Relaxed structures: C2/m Ni3Sn4(001) on Fm-3m Co2MnGe(100)

2 cells of Ni3Sn4(001) on 3 of Co2MnGe(100), with [010] along [011]; the film is strained by −0.8% and −0.9% in the plane and +0.9% along its normal. The learned potential PET-MAD placed the film on the substrate, for up to three pairs of terminations. DFT then relaxed up to 6 Å on each side of the interface, with the rest of the substrate held and the rest of the film rigid, and the same atoms of each slab alone.

The interface (30 Co, 15 Ge, 15 Mn, 18 Ni and 24 Sn atoms), relaxed in r2SCAN+rVV10:
102
Lattice="4.0087 0 0 0 12.0262 0 0 0 40.96" pbc="T T F"
Ge 0 0 6.72
Mn 2.004 2.004 6.72
Ge 0 4.009 6.72
Mn 2.004 6.013 6.72
Ge 0 8.018 6.72
Mn 2.004 10.022 6.72
Co 2.004 0 8.137
Co 0 2.004 8.137
Co 2.004 4.009 8.137
Co 0 6.013 8.137
Co 2.004 8.018 8.137
Co 0 10.022 8.137
Mn 0 0 9.555
Ge 2.004 2.004 9.555
Mn 0 4.009 9.555
Ge 2.004 6.013 9.555
Mn 0 8.018 9.555
Ge 2.004 10.022 9.555
Co 2.004 0 10.972
Co 0 2.004 10.972
Co 2.004 4.009 10.972
Co 0 6.013 10.972
Co 2.004 8.018 10.972
Co 0 10.022 10.972
Ge 0 0 12.389
Mn 2.004 2.004 12.389
Ge 0 4.009 12.389
Mn 2.004 6.013 12.389
Ge 0 8.018 12.389
Mn 2.004 10.022 12.389
Co 2.004 0 13.806
Co 0 2.004 13.806
Co 2.004 4.009 13.806
Co 0 6.013 13.806
Co 2.004 8.018 13.806
Co 0 10.022 13.806
Ge 2.004 2.006 15.227
Mn 0 4.01 15.229
Ge 2.004 6.014 15.226
Mn 0 8.023 15.227
Ge 2.004 10.024 15.227
Mn 0 12.024 15.225
Co 0 2.002 16.641
Co 2.004 4.011 16.642
Co 0 6.019 16.641
Co 2.004 8.027 16.647
Co 0 10.025 16.646
Co 2.004 12.024 16.645
Ge 0 0.014 18.04
Ge 0 7.999 18.041
Mn 2.004 1.981 18.068
Ge 0 4.018 18.052
Mn 2.004 6.042 18.077
Mn 2.004 10.034 18.084
Co 2.005 3.97 19.364
Co 0 9.976 19.379
Co 2.004 0.036 19.512
Co 0 2.031 19.504
Co 0 6.037 19.49
Co 2.004 8.06 19.521
Ni 0 4.01 20.975
Sn 2.004 5.816 21.045
Ni 2.004 10.027 20.975
Sn 0 11.786 21.114
Sn 2.004 2.295 21.3
Sn 0 8.36 21.402
Ni 2.004 0.089 22.61
Ni 0 6.093 22.571
Sn 0 3.705 23.481
Sn 2.004 9.727 23.503
Sn 2.004 6.525 24.14
Sn 0 0.524 24.167
Ni 2.004 2.194 24.174
Ni 0 8.197 24.194
Ni 4.008 2.56 25.88
Ni 2.004 8.573 25.88
Sn 2.005 4.285 25.992
Sn 0 10.298 25.992
Sn 2.004 1.041 26.63
Sn 0 7.054 26.63
Ni 0 4.749 27.581
Ni 2.005 10.762 27.581
Sn 4.008 2.448 28.531
Sn 2.004 8.461 28.531
Sn 2.005 5.22 29.166
Sn 0 11.233 29.166
Ni 2.003 0.929 29.28
Ni 4.008 6.942 29.28
Ni 4.008 1.294 30.929
Ni 2.003 7.307 30.929
Sn 2.003 2.974 31.091
Sn 4.007 8.987 31.091
Sn 4.007 5.761 31.622
Sn 2.003 11.774 31.622
Ni 4.007 3.405 32.642
Ni 2.002 9.418 32.642
Sn 4.005 1.123 33.71
Sn 2 7.136 33.71
Ni 4.004 5.549 34.076
Ni 2 11.562 34.076
Sn 2.002 3.951 34.191
Sn 4.006 9.965 34.191

The strained slab of C2/m Ni3Sn4(001) alone (18 Ni and 24 Sn atoms), relaxed in r2SCAN+rVV10:
42
Lattice="4.0087 0 0 0 12.0262 0 0 0 26.88" pbc="T T F"
Sn 2.002 5.658 6.832
Sn 4.006 11.671 6.832
Ni 4.006 4.05 6.944
Ni 2.002 10.063 6.944
Sn 2.002 2.444 7.327
Sn 4.006 8.457 7.327
Ni 2.002 0.146 8.385
Ni 4.006 6.16 8.385
Sn 4.006 3.816 9.39
Sn 2.002 9.829 9.39
Sn 4.006 0.592 9.919
Sn 2.002 6.606 9.919
Ni 2.002 2.265 10.065
Ni 4.006 8.278 10.065
Ni 4.006 2.636 11.737
Ni 2.002 8.649 11.737
Sn 2.003 4.361 11.85
Sn 4.007 10.374 11.85
Sn 2.002 1.117 12.488
Sn 4.007 7.13 12.488
Ni 4.007 4.825 13.439
Ni 2.003 10.838 13.439
Sn 4.006 2.524 14.388
Sn 2.002 8.537 14.388
Sn 2.003 5.296 15.024
Sn 4.007 11.309 15.024
Ni 2.002 1.005 15.138
Ni 4.006 7.018 15.138
Ni 4.006 1.37 16.787
Ni 2.002 7.383 16.787
Sn 2.001 3.05 16.949
Sn 4.005 9.063 16.949
Sn 4.006 5.837 17.48
Sn 2.001 11.85 17.48
Ni 4.005 3.481 18.5
Ni 2.001 9.495 18.5
Sn 4.003 1.199 19.567
Sn 1.998 7.212 19.567
Ni 4.003 5.625 19.934
Ni 1.998 11.638 19.934
Sn 2 4.027 20.049
Sn 4.005 10.041 20.049

The interface (30 Co, 15 Ge, 15 Mn, 18 Ni and 24 Sn atoms), relaxed in r2SCAN+rVV10:
102
Lattice="4.0087 0 0 0 12.0262 0 0 0 40.96" pbc="T T F"
Co 2.004 0 6.559
Co 0 2.004 6.559
Co 2.004 4.009 6.559
Co 0 6.013 6.559
Co 2.004 8.018 6.559
Co 0 10.022 6.559
Mn 0 0 7.976
Ge 2.004 2.004 7.976
Mn 0 4.009 7.976
Ge 2.004 6.013 7.976
Mn 0 8.018 7.976
Ge 2.004 10.022 7.976
Co 2.004 0 9.393
Co 0 2.004 9.393
Co 2.004 4.009 9.393
Co 0 6.013 9.393
Co 2.004 8.018 9.393
Co 0 10.022 9.393
Ge 0 0 10.811
Mn 2.004 2.004 10.811
Ge 0 4.009 10.811
Mn 2.004 6.013 10.811
Ge 0 8.018 10.811
Mn 2.004 10.022 10.811
Co 2.004 0 12.228
Co 0 2.004 12.228
Co 2.004 4.009 12.228
Co 0 6.013 12.228
Co 2.004 8.018 12.228
Co 0 10.022 12.228
Mn 0 0 13.645
Ge 2.004 2.004 13.645
Mn 0 4.009 13.645
Ge 2.004 6.013 13.645
Mn 0 8.018 13.645
Ge 2.004 10.022 13.645
Co 2.005 0.017 15.078
Co 0 2.008 15.094
Co 2.004 3.997 15.085
Co 0 6.005 15.059
Co 2.004 8.013 15.058
Co 0 10.026 15.053
Mn 2.004 10.031 16.441
Ge 0 0.014 16.495
Mn 2.005 2.01 16.528
Ge 0 4.003 16.502
Mn 2.004 5.998 16.463
Ge 0 8.015 16.452
Co 4.008 6.027 17.91
Co 2.004 8.027 17.888
Co 0 10.019 17.881
Co 0.001 2.01 18.045
Co 2.004 4.026 18.01
Co 2.005 11.994 17.951
Ge 2.004 9.98 19.182
Ge 2.006 1.919 19.282
Ge 2.003 6.112 19.253
Mn 4.008 7.989 19.416
Mn 4.007 4.149 19.496
Mn 0 11.953 19.551
Ni 4.004 2.049 20.994
Ni 2.003 8.15 21.003
Sn 2.002 3.832 21.416
Sn 4.007 9.91 21.477
Sn 2.001 0.494 21.891
Sn 4.007 6.618 21.901
Ni 4.006 4.27 22.825
Ni 2.002 10.248 22.999
Sn 4.006 1.933 23.784
Sn 2.002 7.926 23.837
Sn 2.002 4.708 24.494
Ni 4.006 6.405 24.547
Sn 4.006 10.741 24.527
Ni 2.002 0.428 24.557
Ni 4.006 0.77 26.245
Ni 2.001 6.784 26.245
Sn 2.002 2.496 26.357
Sn 4.006 8.509 26.357
Sn 4.006 5.264 26.995
Sn 2.002 11.278 26.995
Ni 4.006 2.96 27.946
Ni 2.002 8.973 27.946
Sn 4.006 0.659 28.895
Sn 2.001 6.672 28.895
Sn 2.002 3.43 29.531
Sn 4.006 9.443 29.531
Ni 4.005 5.153 29.645
Ni 2.001 11.166 29.645
Ni 2.001 5.518 31.294
Ni 4.005 11.531 31.294
Sn 2 1.184 31.456
Sn 4.005 7.197 31.456
Sn 4.005 3.971 31.987
Sn 2 9.985 31.987
Ni 4.004 1.616 33.007
Ni 2 7.629 33.007
Sn 1.998 5.347 34.075
Sn 4.002 11.36 34.075
Ni 4.002 3.76 34.441
Ni 1.997 9.773 34.441
Sn 1.999 2.162 34.556
Sn 4.004 8.175 34.556
